Relaxed structures from a DFT study of Sb on Ge's site at the coherent twin boundary on (111) in Ge (Fd-3m)

They can include metastable forms, forms that only their symmetry keeps from distorting, and reference structures, such as a clean host or a free molecule. Many lattices were held, and may come from another functional. Learned potentials proposed many of the starting structures, and made any amorphous part.

A periodic cell with the fault and a point defect at one site (239 Ge and 1 Sb atoms), relaxed in r2SCAN:
240
Lattice="12.0491 -6.9566 0 0 13.9131 0 0 0 32.8123" pbc="T T T"
Ge 10.026 -3.469 2.426
Ge 4.027 -0.005 2.436
Ge 8.035 0.002 2.439
Ge 12.047 -0.001 2.438
Ge 2.009 3.489 2.436
Ge 6.042 3.488 2.426
Ge 10.043 3.476 2.438
Ge 4.02 6.957 2.439
Ge 8.033 6.959 2.438
Ge 12.04 6.951 2.436
Ge 2.009 10.416 2.426
Ge 6.024 10.433 2.438
Ge 12.039 -4.632 3.218
Ge 4.028 2.325 3.218
Ge 2.009 12.741 3.218
Ge 6.032 -1.163 3.257
Ge 10.04 -1.157 3.259
Ge 8.037 2.319 3.259
Ge 2.009 5.805 3.257
Ge 6.027 5.801 3.26
Ge 10.035 5.793 3.257
Ge -0.001 9.272 3.259
Ge 4.019 9.273 3.259
Ge 8.03 9.275 3.259
Ge 11.906 -4.555 5.666
Ge 6.03 -1.162 5.713
Ge 10.025 -1.147 5.717
Ge 8.052 2.327 5.717
Ge 12.047 2.298 5.716
Ge 4.161 2.402 5.667
Ge 2.009 5.803 5.713
Ge 6.042 5.81 5.717
Ge 10.037 5.794 5.712
Ge 4.019 9.255 5.717
Ge 8.014 9.284 5.717
Ge 2.009 12.587 5.666
Sb 2.008 1.159 6.549
Ge 8.032 -2.318 6.55
Ge 12.038 -2.274 6.557
Ge 6.069 1.147 6.557
Ge 10.041 1.159 6.55
Ge 8.034 4.638 6.55
Ge 12.017 4.605 6.557
Ge 4.028 4.683 6.557
Ge 2.009 8.114 6.55
Ge 6.025 8.116 6.551
Ge 9.997 8.104 6.556
Ge 4.05 11.562 6.557
Ge 8.033 -2.319 9.028
Ge 12.047 -2.308 9.035
Ge 6.035 1.156 9.035
Ge 10.041 1.159 9.029
Ge 4.019 4.649 9.035
Ge 8.033 4.638 9.028
Ge 12.041 4.63 9.034
Ge 2.008 8.116 9.028
Ge 6.025 8.116 9.029
Ge 10.03 8.112 9.034
Ge 4.025 11.587 9.035
Ge 2.008 1.16 9.205
Ge 8.027 -4.634 9.854
Ge 12.014 -4.618 9.875
Ge 6.028 -1.161 9.855
Ge 10.035 -1.157 9.854
Ge 4.052 2.339 9.875
Ge 8.039 2.322 9.854
Ge 2.008 5.801 9.855
Ge 6.031 5.801 9.854
Ge 10.038 5.795 9.855
Ge 0 9.269 9.854
Ge 4.016 9.269 9.854
Ge 2.008 12.713 9.875
Ge 8.03 -4.637 12.31
Ge 12.041 -4.633 12.33
Ge 6.026 -1.16 12.312
Ge 10.039 -1.158 12.31
Ge 4.025 2.324 12.33
Ge 8.035 2.32 12.31
Ge 2.008 5.798 12.312
Ge 6.026 5.799 12.31
Ge 10.039 5.797 12.312
Ge 0 9.273 12.31
Ge 4.016 9.273 12.31
Ge 2.008 12.744 12.33
Ge 10.032 -3.473 13.135
Ge 4.019 -0.001 13.13
Ge 8.032 0.002 13.127
Ge 12.048 -0.001 13.127
Ge 2.008 3.481 13.13
Ge 6.034 3.484 13.136
Ge 10.043 3.478 13.127
Ge 4.018 6.955 13.127
Ge 8.033 6.959 13.127
Ge 12.046 6.955 13.13
Ge 2.008 10.425 13.136
Ge 6.023 10.434 13.127
Ge 6.023 -3.479 15.586
Ge 10.037 -3.476 15.592
Ge -0.001 0 15.588
Ge 4.017 -0.001 15.588
Ge 8.032 0.001 15.586
Ge 2.008 3.479 15.588
Ge 6.028 3.48 15.592
Ge 10.042 3.478 15.585
Ge -0.001 6.956 15.586
Ge 4.017 6.955 15.586
Ge 8.033 6.957 15.586
Ge 2.008 10.43 15.592
Ge 10.04 -5.796 16.404
Ge 4.016 -2.32 16.404
Ge 8.029 -2.317 16.405
Ge 12.048 -2.319 16.404
Ge 2.008 1.159 16.403
Ge 6.025 1.16 16.404
Ge 10.041 1.159 16.402
Ge 4.017 4.637 16.404
Ge 8.036 4.64 16.405
Ge 2.008 8.112 16.405
Ge 6.024 8.116 16.402
Ge 0 11.593 16.404
Ge 10.04 -5.797 18.862
Ge 4.016 -2.32 18.862
Ge 8.031 -2.318 18.862
Ge 2.008 1.159 18.861
Ge 6.025 1.159 18.862
Ge 10.041 1.159 18.861
Ge -0.001 4.638 18.862
Ge 4.016 4.638 18.862
Ge 8.035 4.639 18.862
Ge 2.008 8.114 18.862
Ge 6.024 8.116 18.861
Ge 0 11.594 18.862
Ge 8.032 -4.637 19.676
Ge 2.008 -1.16 19.676
Ge 6.023 -1.159 19.678
Ge 10.04 -1.159 19.676
Ge 0 2.319 19.676
Ge 4.016 2.319 19.676
Ge 8.033 2.319 19.676
Ge 2.008 5.795 19.678
Ge 6.025 5.797 19.676
Ge 10.042 5.798 19.678
Ge 0 9.275 19.676
Ge 4.016 9.274 19.676
Ge 8.032 -4.638 22.131
Ge 2.008 -1.16 22.131
Ge 6.024 -1.159 22.133
Ge 10.04 -1.159 22.131
Ge -0.001 2.319 22.132
Ge 4.017 2.319 22.132
Ge 8.033 2.319 22.131
Ge 2.008 5.797 22.133
Ge 6.025 5.797 22.131
Ge 10.041 5.797 22.133
Ge 0 9.275 22.131
Ge 4.016 9.274 22.131
Ge 6.024 -3.479 22.949
Ge 10.04 -3.478 22.949
Ge 0.001 0.001 22.949
Ge 4.015 0 22.949
Ge 8.032 0.001 22.949
Ge 2.008 3.477 22.949
Ge 6.025 3.478 22.949
Ge 10.041 3.478 22.949
Ge -0.001 6.956 22.949
Ge 4.017 6.956 22.949
Ge 8.033 6.957 22.949
Ge 2.008 10.434 22.949
Ge 6.024 -3.479 25.427
Ge 10.041 -3.478 25.428
Ge 0.001 0.001 25.427
Ge 4.016 0 25.427
Ge 8.033 0.001 25.427
Ge 2.008 3.477 25.427
Ge 6.025 3.478 25.427
Ge 10.042 3.478 25.427
Ge 0 6.956 25.427
Ge 4.017 6.956 25.427
Ge 8.033 6.957 25.427
Ge 2.008 10.434 25.428
Ge 8.032 -4.638 26.245
Ge 2.008 -1.16 26.245
Ge 6.024 -1.159 26.243
Ge 10.04 -1.159 26.245
Ge 0 2.319 26.245
Ge 4.017 2.319 26.245
Ge 8.033 2.319 26.245
Ge 2.008 5.796 26.243
Ge 6.025 5.797 26.245
Ge 10.042 5.797 26.243
Ge 0 9.275 26.245
Ge 4.016 9.275 26.245
Ge 8.033 -4.637 28.7
Ge 2.009 -1.16 28.701
Ge 6.024 -1.159 28.698
Ge 10.041 -1.159 28.7
Ge 0.001 2.319 28.701
Ge 4.017 2.319 28.701
Ge 8.034 2.319 28.7
Ge 2.009 5.795 28.698
Ge 6.026 5.797 28.7
Ge 10.043 5.798 28.697
Ge 0.001 9.275 28.7
Ge 4.017 9.275 28.7
Ge 10.041 -5.797 29.515
Ge 4.017 -2.319 29.515
Ge 8.031 -2.318 29.514
Ge 2.009 1.159 29.516
Ge 6.025 1.159 29.515
Ge 10.041 1.159 29.516
Ge 0 4.638 29.515
Ge 4.017 4.638 29.515
Ge 8.036 4.639 29.513
Ge 2.009 8.113 29.513
Ge 6.025 8.116 29.516
Ge 0 11.594 29.515
Ge 10.04 -5.796 31.973
Ge 4.017 -2.32 31.973
Ge 8.028 -2.316 31.971
Ge 2.009 1.159 31.976
Ge 6.027 1.16 31.974
Ge 10.042 1.159 31.974
Ge 0 4.638 31.974
Ge 4.019 4.639 31.974
Ge 8.039 4.641 31.971
Ge 2.009 8.11 31.971
Ge 6.026 8.116 31.974
Ge 0.001 11.593 31.973
Ge 6.025 -3.479 32.792
Ge 10.036 -3.475 32.782
Ge 0 0 32.788
Ge 4.018 -0.001 32.788
Ge 8.034 0.001 32.792
Ge 2.009 3.479 32.788
Ge 6.031 3.482 32.782
Ge 10.043 3.478 32.792
Ge 0 6.956 32.791
Ge 4.018 6.956 32.792
Ge 8.034 6.958 32.792
Ge 2.009 10.428 32.782

A periodic cell with the fault and a point defect at one site (239 Ge and 1 Sb atoms), relaxed in r2SCAN:
240
Lattice="12.0491 -6.9566 0 0 13.9131 0 0 0 32.8123" pbc="T T T"
Ge 10.036 -3.476 2.44
Ge 4.017 -0.04 2.415
Ge 8.04 -0.004 2.438
Ge 12.045 0.003 2.439
Ge 1.973 3.499 2.416
Ge 6.06 3.499 2.416
Ge 10.046 3.48 2.44
Ge 4.017 6.965 2.438
Ge 8.037 6.96 2.44
Ge 12.042 6.953 2.437
Ge 2.008 10.431 2.439
Ge 6.026 10.43 2.439
Ge 4.016 2.32 3.087
Ge 8.033 -4.637 3.263
Ge 12.04 -4.644 3.256
Ge 6.035 -1.164 3.256
Ge 10.045 -1.161 3.265
Ge 8.043 2.313 3.256
Ge 2.009 5.809 3.256
Ge 6.024 5.809 3.256
Ge 10.038 5.795 3.264
Ge 0.001 9.276 3.263
Ge 4.017 9.28 3.264
Ge 1.998 12.75 3.255
Ge 8.033 -4.637 5.721
Ge 12.006 -4.623 5.712
Ge 6.034 -1.204 5.713
Ge 10.04 -1.159 5.721
Sb 4.017 2.32 5.724
Ge 8.077 2.333 5.713
Ge 1.974 5.828 5.713
Ge 6.059 5.828 5.713
Ge 10.042 5.798 5.721
Ge 0 9.276 5.721
Ge 4.017 9.275 5.721
Ge 1.999 12.71 5.712
Ge 8.047 -2.33 6.553
Ge 12.043 -2.315 6.559
Ge 1.864 1.076 6.605
Ge 6.17 1.076 6.605
Ge 10.058 1.153 6.554
Ge 8.039 4.642 6.559
Ge 12.036 4.627 6.553
Ge 4.016 4.806 6.605
Ge 2.006 8.134 6.553
Ge 6.027 8.134 6.554
Ge 10.024 8.11 6.553
Ge 4.017 11.588 6.558
Ge 4.017 -2.32 9.037
Ge 8.036 -2.321 9.032
Ge 12.048 -2.318 9.038
Ge 10.044 1.157 9.032
Ge 8.034 4.638 9.038
Ge 12.046 4.636 9.031
Ge 2.008 8.12 9.032
Ge 6.024 8.12 9.032
Ge 10.037 8.114 9.032
Ge 1.991 1.15 9.072
Ge 6.041 1.15 9.073
Ge 4.016 4.657 9.073
Ge 4.016 2.319 9.842
Ge 8.033 -4.638 9.854
Ge 12.034 -4.633 9.864
Ge 6.028 -1.174 9.864
Ge 10.039 -1.159 9.855
Ge 8.047 2.324 9.864
Ge 1.997 5.807 9.864
Ge 6.036 5.807 9.864
Ge 10.042 5.798 9.855
Ge 0 9.276 9.854
Ge 4.016 9.274 9.855
Ge 2.005 12.739 9.864
Ge 8.033 -4.638 12.31
Ge 12.044 -4.636 12.318
Ge 6.026 -1.165 12.318
Ge 10.04 -1.159 12.312
Ge 4.016 2.319 12.305
Ge 8.037 2.32 12.318
Ge 2.004 5.801 12.319
Ge 6.028 5.8 12.318
Ge 10.041 5.797 12.311
Ge 0 9.276 12.31
Ge 4.016 9.275 12.311
Ge 2.007 12.749 12.318
Ge 10.037 -3.477 13.131
Ge -0.001 0 13.128
Ge 4.016 -0.001 13.124
Ge 8.033 0 13.129
Ge 12.045 0.003 13.131
Ge 2.007 3.479 13.124
Ge 6.025 3.479 13.124
Ge 10.045 3.48 13.13
Ge 4.016 6.957 13.129
Ge 8.036 6.959 13.131
Ge 2.008 10.431 13.13
Ge 6.025 10.43 13.131
Ge 10.039 -3.477 15.588
Ge 0 0 15.586
Ge 4.016 0.001 15.583
Ge 8.033 0 15.587
Ge 12.048 0.001 15.588
Ge 2.009 3.478 15.583
Ge 6.024 3.478 15.583
Ge 10.042 3.479 15.587
Ge 4.016 6.956 15.587
Ge 8.034 6.957 15.588
Ge 2.008 10.433 15.587
Ge 6.025 10.433 15.588
Ge 10.042 -5.796 16.404
Ge 4.016 -2.318 16.401
Ge 8.032 -2.318 16.404
Ge 2.009 1.16 16.401
Ge 6.024 1.16 16.401
Ge 10.04 1.16 16.404
Ge 0 4.637 16.401
Ge 4.016 4.637 16.401
Ge 8.033 4.637 16.401
Ge 2.008 8.115 16.404
Ge 6.025 8.115 16.404
Ge 0.001 11.595 16.404
Ge 10.041 -5.797 18.861
Ge 4.016 -2.319 18.859
Ge 8.032 -2.319 18.861
Ge 2.008 1.159 18.859
Ge 6.025 1.159 18.859
Ge 10.041 1.16 18.861
Ge 0 4.638 18.859
Ge 4.016 4.638 18.859
Ge 8.033 4.638 18.859
Ge 2.008 8.115 18.862
Ge 6.025 8.115 18.862
Ge 0 11.594 18.861
Ge 8.033 -4.638 19.676
Ge 2.009 -1.159 19.675
Ge 6.024 -1.159 19.675
Ge 10.041 -1.159 19.676
Ge 0.001 2.319 19.675
Ge 4.016 2.319 19.675
Ge 8.032 2.319 19.675
Ge 2.008 5.796 19.675
Ge 6.024 5.796 19.675
Ge 10.041 5.797 19.675
Ge 0 9.276 19.676
Ge 4.016 9.275 19.676
Ge 8.033 -4.638 22.131
Ge 2.009 -1.16 22.13
Ge 6.024 -1.16 22.13
Ge 10.041 -1.159 22.131
Ge 0 2.32 22.13
Ge 4.016 2.319 22.13
Ge 8.033 2.32 22.13
Ge 2.008 5.797 22.13
Ge 6.025 5.797 22.13
Ge 10.041 5.797 22.131
Ge 0 9.276 22.131
Ge 4.016 9.275 22.131
Ge 6.024 -3.478 22.948
Ge 10.041 -3.478 22.948
Ge 0.001 0 22.946
Ge 4.016 0 22.948
Ge 8.032 0.001 22.947
Ge 2.008 3.478 22.947
Ge 6.024 3.478 22.947
Ge 10.041 3.479 22.948
Ge 0 6.957 22.948
Ge 4.016 6.956 22.947
Ge 8.033 6.957 22.948
Ge 2.008 10.435 22.948
Ge 6.024 -3.479 25.427
Ge 10.04 -3.477 25.427
Ge 0.002 0.001 25.424
Ge 4.016 0 25.426
Ge 8.031 0.001 25.425
Ge 2.008 3.478 25.426
Ge 6.025 3.479 25.426
Ge 10.042 3.479 25.427
Ge -0.001 6.957 25.427
Ge 4.017 6.955 25.425
Ge 8.034 6.957 25.427
Ge 2.009 10.434 25.427
Ge 8.033 -4.638 26.244
Ge 2.008 -1.16 26.243
Ge 6.025 -1.16 26.243
Ge 10.039 -1.158 26.243
Ge 0 2.319 26.243
Ge 4.016 2.319 26.243
Ge 8.033 2.319 26.243
Ge 2.008 5.797 26.243
Ge 6.025 5.798 26.243
Ge 10.043 5.798 26.242
Ge 0 9.276 26.244
Ge 4.016 9.273 26.243
Ge 8.033 -4.638 28.7
Ge 2.009 -1.16 28.698
Ge 6.025 -1.16 28.698
Ge 10.038 -1.157 28.697
Ge -0.001 2.32 28.698
Ge 4.017 2.319 28.699
Ge 8.034 2.32 28.698
Ge 2.007 5.798 28.698
Ge 6.026 5.798 28.698
Ge 10.045 5.799 28.697
Ge 0 9.276 28.7
Ge 4.017 9.272 28.697
Ge 10.041 -5.796 29.516
Ge 8.032 -2.319 29.516
Ge 12.046 -2.317 29.509
Ge 2.008 1.159 29.512
Ge 6.026 1.159 29.512
Ge 10.041 1.161 29.516
Ge 4.017 4.639 29.512
Ge 8.037 4.64 29.509
Ge 2.008 8.116 29.516
Ge 6.025 8.115 29.516
Ge 0.001 11.594 29.516
Ge 4.017 11.59 29.509
Ge 10.041 -5.796 31.975
Ge 8.032 -2.32 31.975
Ge 12.041 -2.314 31.966
Ge 2.006 1.158 31.971
Ge 6.028 1.158 31.971
Ge 10.042 1.161 31.975
Ge 4.017 4.642 31.971
Ge 8.042 4.643 31.966
Ge 2.007 8.116 31.975
Ge 6.026 8.116 31.975
Ge 0.002 11.593 31.975
Ge 4.017 11.585 31.966
Ge 6.026 -3.479 32.792
Ge 10.04 -3.478 32.793
Ge 4.017 -0.009 32.771
Ge 8.035 -0.001 32.791
Ge 2.001 3.483 32.771
Ge 6.033 3.483 32.772
Ge 10.043 3.479 32.793
Ge 0 6.958 32.792
Ge 4.017 6.959 32.791
Ge 8.034 6.958 32.793
Ge 12.048 6.956 32.79
Ge 2.008 10.434 32.792

A periodic cell with the fault and a point defect at one site (239 Ge and 1 Sb atoms), relaxed in r2SCAN:
240
Lattice="12.0491 -6.9566 0 0 13.9131 0 0 0 32.8123" pbc="T T T"
Ge 10.023 -3.471 2.441
Ge 4.017 -0.164 2.387
Ge 8.039 -0.004 2.437
Ge 12.034 0.012 2.441
Ge 10.06 3.486 2.441
Ge 1.867 3.56 2.387
Ge 6.168 3.56 2.387
Ge 4.017 6.963 2.437
Ge 8.049 6.969 2.441
Ge 12.043 6.953 2.437
Ge 2.006 10.415 2.441
Ge 6.027 10.415 2.441
Ge 12.006 -4.651 3.279
Ge 8.033 -4.638 3.273
Ge 6.058 -1.191 3.279
Ge 10.041 -1.16 3.273
Sb 4.017 2.318 3.268
Ge 8.077 2.306 3.279
Ge 1.998 5.84 3.278
Ge 6.035 5.841 3.279
Ge 10.041 5.797 3.273
Ge 0 9.275 3.273
Ge 4.016 9.275 3.273
Ge 1.975 12.723 3.279
Ge 8.033 -4.638 5.73
Ge 12.04 -4.63 5.735
Ge 6.023 -1.171 5.735
Ge 10.037 -1.157 5.73
Ge 8.043 2.326 5.735
Ge 1.998 5.801 5.735
Ge 6.036 5.801 5.735
Ge 10.046 5.8 5.73
Ge 0.001 9.275 5.73
Ge 4.017 9.27 5.73
Ge 2.011 12.742 5.735
Ge 4.017 2.319 5.902
Ge 8.036 -2.321 6.555
Ge 12.042 -2.315 6.558
Ge 1.973 1.139 6.576
Ge 6.061 1.139 6.577
Ge 10.045 1.158 6.555
Ge 8.041 4.642 6.558
Ge 12.047 4.635 6.555
Ge 4.017 4.679 6.576
Ge 2.008 8.119 6.555
Ge 6.026 8.119 6.555
Ge 10.038 8.115 6.555
Ge 4.017 11.585 6.558
Ge 10.04 -5.798 9.034
Ge 4.017 -2.32 9.037
Ge 8.034 -2.32 9.034
Ge 10.043 1.159 9.034
Ge -0.001 4.639 9.037
Ge 8.034 4.638 9.037
Ge 2.008 8.117 9.034
Ge 6.025 8.117 9.034
Ge -0.001 11.594 9.034
Ge 2 1.155 9.053
Ge 6.033 1.154 9.054
Ge 4.017 4.647 9.053
Ge 8.033 -4.638 9.852
Ge 12.043 -4.635 9.858
Ge 6.026 -1.166 9.859
Ge 10.04 -1.159 9.853
Ge 4.017 2.319 9.852
Ge 8.039 2.321 9.859
Ge 2.004 5.801 9.858
Ge 6.03 5.801 9.858
Ge 10.042 5.798 9.853
Ge 0 9.276 9.852
Ge 4.017 9.274 9.853
Ge 2.008 12.747 9.858
Ge 8.033 -4.638 12.308
Ge 12.047 -4.637 12.313
Ge 6.025 -1.162 12.313
Ge 10.041 -1.159 12.309
Ge 4.017 2.319 12.309
Ge 8.035 2.32 12.313
Ge 2.006 5.799 12.313
Ge 6.027 5.798 12.313
Ge 10.041 5.797 12.309
Ge 0 9.276 12.308
Ge 4.016 9.275 12.309
Ge 2.008 12.751 12.313
Ge 10.039 -3.478 13.126
Ge 0 0 13.125
Ge 4.017 -0.001 13.125
Ge 8.033 0 13.126
Ge 12.048 0.001 13.126
Ge 2.008 3.478 13.124
Ge 6.025 3.478 13.124
Ge 10.043 3.479 13.127
Ge 4.017 6.957 13.125
Ge 8.035 6.958 13.127
Ge 2.008 10.433 13.126
Ge 6.025 10.432 13.127
Ge 6.025 -3.479 15.584
Ge 10.04 -3.478 15.584
Ge 0 0 15.583
Ge 4.017 0 15.583
Ge 8.033 0 15.584
Ge 2.009 3.478 15.582
Ge 6.025 3.478 15.582
Ge 10.042 3.479 15.584
Ge -0.001 6.957 15.584
Ge 4.017 6.957 15.584
Ge 8.034 6.957 15.584
Ge 2.008 10.434 15.584
Ge 10.042 -5.797 16.401
Ge 4.016 -2.319 16.399
Ge 8.032 -2.319 16.401
Ge 2.009 1.16 16.399
Ge 6.025 1.159 16.4
Ge 10.041 1.16 16.401
Ge 0 4.638 16.399
Ge 4.017 4.637 16.399
Ge 8.033 4.638 16.399
Ge 2.008 8.115 16.401
Ge 6.025 8.115 16.401
Ge 0.001 11.595 16.401
Ge 10.041 -5.797 18.858
Ge 4.017 -2.319 18.857
Ge 8.033 -2.319 18.859
Ge 2.008 1.159 18.857
Ge 6.025 1.159 18.857
Ge 10.041 1.16 18.859
Ge 0 4.638 18.857
Ge 4.017 4.638 18.857
Ge 8.033 4.638 18.857
Ge 2.008 8.116 18.858
Ge 6.025 8.116 18.859
Ge 0.001 11.594 18.858
Ge 8.033 -4.638 19.673
Ge 2.009 -1.159 19.672
Ge 6.024 -1.159 19.673
Ge 10.041 -1.159 19.673
Ge 0.001 2.319 19.672
Ge 4.016 2.319 19.672
Ge 8.033 2.32 19.673
Ge 2.008 5.797 19.672
Ge 6.025 5.797 19.672
Ge 10.041 5.797 19.673
Ge 0 9.276 19.673
Ge 4.017 9.275 19.673
Ge 8.033 -4.638 22.128
Ge 2.009 -1.16 22.127
Ge 6.024 -1.16 22.128
Ge 10.04 -1.159 22.128
Ge 0 2.32 22.127
Ge 4.016 2.319 22.128
Ge 8.033 2.32 22.127
Ge 2.007 5.797 22.127
Ge 6.025 5.797 22.127
Ge 10.041 5.798 22.127
Ge 0 9.276 22.128
Ge 4.016 9.275 22.128
Ge 6.025 -3.478 22.945
Ge 10.041 -3.478 22.945
Ge 0.001 0.001 22.942
Ge 4.016 0 22.945
Ge 8.032 0.001 22.942
Ge 2.008 3.478 22.945
Ge 6.024 3.478 22.945
Ge 10.041 3.479 22.945
Ge 0 6.957 22.945
Ge 4.016 6.955 22.942
Ge 8.033 6.957 22.945
Ge 2.008 10.435 22.945
Ge 6.024 -3.479 25.423
Ge 10.04 -3.477 25.423
Ge 0.002 0.001 25.42
Ge 4.016 0 25.423
Ge 8.031 0.001 25.42
Ge 12.048 0.001 25.423
Ge 2.008 3.479 25.423
Ge 6.025 3.479 25.423
Ge 10.041 3.479 25.423
Ge 4.016 6.955 25.42
Ge 8.034 6.957 25.423
Ge 2.008 10.434 25.423
Ge 8.033 -4.638 26.241
Ge 2.008 -1.16 26.24
Ge 6.025 -1.159 26.239
Ge 10.038 -1.158 26.238
Ge -0.001 2.319 26.239
Ge 4.016 2.319 26.24
Ge 8.033 2.319 26.239
Ge 2.008 5.798 26.239
Ge 6.025 5.798 26.239
Ge 10.043 5.799 26.238
Ge 0 9.276 26.241
Ge 4.016 9.273 26.238
Ge 8.033 -4.638 28.697
Ge 12.047 -4.637 28.695
Ge 6.025 -1.161 28.695
Ge 10.036 -1.156 28.693
Ge 4.016 2.319 28.696
Ge 8.034 2.32 28.695
Ge 2.007 5.798 28.695
Ge 6.026 5.798 28.695
Ge 10.046 5.8 28.693
Ge 0 9.276 28.697
Ge 4.016 9.269 28.693
Ge 2.008 12.752 28.695
Ge 10.04 -5.796 29.513
Ge 8.032 -2.319 29.513
Ge 12.044 -2.316 29.503
Ge 2.007 1.159 29.509
Ge 6.025 1.159 29.509
Ge 10.041 1.161 29.513
Ge 4.016 4.639 29.509
Ge 8.038 4.641 29.503
Ge 2.007 8.116 29.513
Ge 6.025 8.116 29.513
Ge 0.001 11.594 29.513
Ge 4.016 11.588 29.503
Ge 10.039 -5.795 31.972
Ge 8.032 -2.321 31.972
Ge 12.033 -2.31 31.959
Ge 1.998 1.153 31.969
Ge 6.035 1.153 31.969
Ge 10.043 1.162 31.972
Ge 4.016 4.649 31.969
Ge 8.049 4.647 31.96
Ge 2.006 8.116 31.972
Ge 6.027 8.116 31.972
Ge 0.002 11.592 31.972
Ge 4.017 11.575 31.96
Ge 4.016 -0.013 32.75
Ge 1.998 3.484 32.75
Ge 6.035 3.484 32.75
Ge 6.027 -3.481 32.793
Ge 10.038 -3.479 32.793
Ge 8.04 -0.004 32.791
Ge 10.044 3.478 32.793
Ge -0.001 6.959 32.793
Ge 4.016 6.964 32.791
Ge 8.034 6.959 32.793
Ge 12.042 6.953 32.791
Ge 2.007 10.432 32.793
